Relaxed structures: P63/m Nb3S4(11-20) on P63/mmc ScAl3C3(10-10)

1 cell of Nb3S4(11-20) on 1 of ScAl3C3(10-10), with [0001] along [1-210]; the film is strained by +0.5% and −1.2% in the plane and +0.6% along its normal. The learned potential PET-MAD placed the film on the substrate, for up to three pairs of terminations. DFT then relaxed up to 6 Å on each side of the interface, with the rest of the substrate held and the rest of the film rigid, and the same atoms of each slab alone.

The interface (48 Al, 48 C, 18 Nb, 24 S and 16 Sc atoms), relaxed in r2SCAN+rVV10:
154
Lattice="3.3425 0 0 0 16.6908 0 0 0 53.76" pbc="T T F"
C 1.671 4.098 7.32
Al 1.671 6.034 7.464
Al 1.67 2.191 7.593
Al 3.342 4.218 8.248
C 0.001 6.771 8.229
C 0.001 1.334 8.328
Sc 1.669 8.31 9.227
Sc 1.671 16.645 9.298
C 3.341 9.579 10.147
Al 0.001 2.168 10.227
C 0 4.155 10.22
Al 0 6.168 10.187
Al 3.342 13.096 10.213
C 0 15.128 10.258
Al 1.669 10.506 10.897
C 1.671 12.545 10.984
C 1.671 1.36 11.146
C 1.671 6.84 11.131
Al 1.671 4.29 11.155
Al 1.671 14.624 11.3
Sc 0.001 8.402 12.069
Sc 0 0.036 12.187
C 1.671 9.923 13.01
Al 1.671 12.276 12.998
Al 1.671 2.175 13.066
C 1.671 4.175 13.076
Al 1.671 6.197 13.082
C 1.671 15.321 13.14
C 0 1.456 14.028
Al 0 4.173 14.028
C 0 6.889 14.028
Al 0 10.51 14.028
C 0 12.518 14.028
Al 0 14.526 14.028
Sc 1.671 0 14.993
Sc 1.671 8.345 14.993
Al 0 2.165 15.958
C 0 4.173 15.958
Al 0 6.181 15.958
C 0 9.801 15.958
Al 0 12.518 15.958
C 0 15.235 15.958
C 1.671 1.456 16.922
Al 1.671 4.173 16.922
C 1.671 6.889 16.922
Al 1.671 10.51 16.922
C 1.671 12.518 16.922
Al 1.671 14.526 16.922
Sc 0 0 17.887
Sc 0 8.345 17.887
Al 1.671 2.165 18.852
C 1.671 4.173 18.852
Al 1.671 6.181 18.852
C 1.671 9.801 18.852
Al 1.671 12.518 18.852
C 1.671 15.235 18.852
C 0 1.456 19.817
Al 0 4.173 19.817
C 0 6.889 19.817
Al 0 10.51 19.817
C 0 12.518 19.817
Al 0 14.526 19.817
Sc 1.671 0 20.782
Sc 1.671 8.345 20.782
Al 0 2.165 21.747
C 0 4.173 21.747
Al 0 6.181 21.747
C 0 9.801 21.747
Al 0 12.518 21.747
C 0 15.235 21.747
C 1.671 1.456 22.712
Al 1.671 4.173 22.712
C 1.671 6.889 22.712
Al 1.671 10.51 22.712
C 1.671 12.518 22.712
Al 1.671 14.526 22.712
Sc 0 0 23.677
Sc 0 8.345 23.677
Al 1.671 2.165 24.642
C 1.671 4.173 24.642
Al 1.671 6.181 24.642
C 1.671 9.801 24.642
Al 1.671 12.518 24.642
C 1.671 15.235 24.642
C 0 6.969 25.523
Al 0 10.538 25.606
C 0 12.531 25.626
Al 0 14.548 25.592
C 0 1.574 25.66
Al 0 3.934 25.66
Sc 1.671 8.386 26.451
Sc 1.671 0.029 26.648
Al 0 6.265 27.36
C 0 9.705 27.469
Al 0 12.788 27.567
C 0 15.132 27.589
Al 0 2.174 27.729
C 0 4.203 27.681
Al 1.671 10.53 28.344
C 1.671 6.798 28.389
C 1.671 1.26 28.514
Al 1.671 4.751 28.481
C 1.671 12.528 28.542
Al 1.671 14.556 28.637
Sc 0.001 8.327 29.275
Sc 0 0.119 29.547
C 1.671 9.783 30.232
Al 1.671 12.128 30.463
C 1.671 15.218 30.608
Al 3.342 10.29 31.223
Al 3.342 14.245 31.342
C 0 12.289 31.487
S 3.342 1.454 31.815
Nb 1.671 16.302 32.478
Nb 1.671 2.742 33.301
S 3.342 9.469 33.275
S 3.342 14.786 33.589
S 3.342 4.45 33.847
Nb 3.342 11.997 33.771
S 1.671 0.857 34.838
Nb 1.67 10.053 34.921
S 1.671 7.363 35.056
Nb 3.342 2.544 35.505
S 1.67 12.435 35.546
Nb 3.342 5.951 36.136
S 1.671 4.099 36.771
S 3.342 9.707 36.842
Nb 1.671 7.821 37.501
S 3.341 1.455 37.899
Nb 1.67 11.232 38.062
S 0 6.394 38.56
Nb 0 3.788 38.731
S 3.341 12.902 38.748
Nb 1.671 1.728 39.682
S 1.67 9.311 39.663
S 1.671 15.813 39.859
Nb 3.341 10.979 40.354
S 1.672 4.056 40.514
Nb 0 14.37 40.977
S 1.668 12.48 41.648
S 3.341 1.407 41.668
Nb 1.672 16.212 42.343
S 0.001 9.655 42.6
Nb 1.672 3.035 42.83
S 3.342 4.819 43.351
S 3.341 14.752 43.437
Nb 0.001 11.949 43.57
Nb 1.674 9.745 44.33
S 1.672 1.277 44.607
Nb 0.002 3.049 45.052
Nb 0.004 6.073 45.406
S 1.671 11.916 45.353
S 1.677 7.811 45.858
S 1.673 4.563 46.461

The strained slab of P63/m Nb3S4(11-20) alone (18 Nb and 24 S atoms), relaxed in r2SCAN+rVV10:
42
Lattice="3.3425 0 0 0 16.6908 0 0 0 28" pbc="T T F"
S 3.341 0.969 6.683
S 3.341 14.375 7.519
Nb 1.67 16.158 7.747
S 3.341 10.062 7.874
Nb 1.67 2.478 8.153
S 3.341 4.229 8.591
Nb 3.341 12.254 8.85
Nb 1.67 10.138 9.65
S 1.67 0.678 9.822
S 1.67 7.391 9.789
Nb 3.341 2.437 10.344
S 1.669 12.472 10.571
Nb 3.341 5.952 10.889
S 1.67 4.081 11.544
S 3.341 9.677 11.583
Nb 1.67 7.792 12.258
S 3.34 1.42 12.692
Nb 1.669 11.197 12.856
S 3.342 6.359 13.354
Nb 3.342 3.753 13.524
S 3.341 12.868 13.542
Nb 1.67 1.693 14.475
S 1.67 9.276 14.456
S 1.67 15.778 14.652
Nb 3.34 10.945 15.147
S 1.671 4.022 15.308
Nb 0 14.336 15.77
S 1.667 12.445 16.442
S 3.341 1.372 16.462
Nb 1.671 16.177 17.136
S 0.001 9.62 17.393
Nb 1.671 3.001 17.624
S 3.341 4.784 18.144
S 3.341 14.717 18.23
Nb 0 11.915 18.364
Nb 1.673 9.71 19.123
S 1.672 1.242 19.4
Nb 0.001 3.014 19.846
S 1.67 11.882 20.147
Nb 0.004 6.038 20.2
S 1.676 7.776 20.652
S 1.673 4.529 21.255
